Relaxed structures: AlAs0.5P0.5/AlP on AlP(001)

Each layer is strained to the substrate's lattice, and an alloy is one quasirandom cell.

A superlattice of the two layers (Al48As14P34), relaxed in r2SCAN:
96
Lattice="7.7259 0 0 0 7.7259 0 0 0 33.3602" pbc="T T T"
Al 3.86 0.001 0.646
Al 0.037 3.874 0.694
Al 3.827 3.863 0.679
Al 0.002 7.715 0.662
P 1.939 3.873 2.091
As 5.788 3.872 2.108
As 1.938 7.718 2.112
As 5.787 7.716 2.11
Al 5.794 1.933 3.548
Al 1.933 1.983 3.496
Al 1.969 5.744 3.53
Al 5.754 5.793 3.582
As 0.018 1.948 4.979
As 3.846 1.947 4.978
As 0.016 5.778 4.974
P 3.845 5.778 4.962
Al 3.86 3.911 6.405
Al 0.049 7.723 6.409
Al 3.815 7.676 6.359
Al 0.002 3.866 6.455
P 1.947 3.878 7.793
P 5.778 3.88 7.792
P 1.949 7.71 7.795
As 5.779 7.712 7.792
Al 1.978 1.934 9.134
Al 5.747 1.979 9.179
Al 5.792 5.748 9.224
Al 1.935 5.791 9.179
As 0.015 1.947 10.568
P 3.846 1.948 10.566
P 0.016 5.777 10.563
P 3.848 5.779 10.566
Al 0.002 7.677 11.949
Al 3.861 7.725 11.902
Al 0.051 3.911 12
Al 3.815 3.866 11.953
P 1.949 3.881 13.397
As 5.78 3.88 13.381
As 1.948 7.71 13.384
As 5.778 7.708 13.38
Al 5.794 1.933 14.809
Al 1.934 1.971 14.774
Al 1.985 5.757 14.829
Al 5.741 5.792 14.864
As 0.01 1.937 16.247
As 3.854 1.937 16.248
As 0.009 5.789 16.244
P 3.854 5.788 16.269
Al 0 3.866 17.708
Al 3.862 3.897 17.678
Al 0.009 7.723 17.696
Al 3.854 7.691 17.666
P 5.786 7.72 19.037
P 1.939 3.869 19.055
P 5.786 3.869 19.053
P 1.939 7.719 19.053
Al 1.939 1.931 20.409
Al 5.786 1.928 20.403
Al 1.932 5.794 20.421
Al 5.794 5.798 20.415
P 3.864 1.93 21.776
P 7.724 1.93 21.762
P 3.864 5.795 21.779
P 7.724 5.795 21.776
Al 0 0.003 23.133
Al 3.863 0.001 23.138
Al 3.864 3.862 23.137
Al 7.725 3.86 23.131
P 1.93 0.001 24.497
P 5.795 0.001 24.497
P 1.93 3.862 24.496
P 5.795 3.862 24.497
Al 1.931 1.931 25.859
Al 5.794 1.931 25.858
Al 1.931 5.795 25.858
Al 5.795 5.794 25.857
P 3.864 1.93 27.219
P 7.725 1.93 27.22
P 3.864 5.796 27.221
P 7.725 5.796 27.219
Al 3.866 0.001 28.585
Al 7.722 0 28.583
Al -0.001 3.863 28.577
Al 3.863 3.861 28.579
P 1.93 0.002 29.94
P 1.93 3.861 29.938
P 5.796 3.861 29.94
P 5.796 0.002 29.956
Al 1.925 1.932 31.303
Al 5.801 1.94 31.316
Al 1.931 5.794 31.294
Al 5.794 5.786 31.306
P 0.006 1.94 32.683
P 3.856 1.94 32.663
P 0.006 5.786 32.664
P 3.857 5.786 32.662
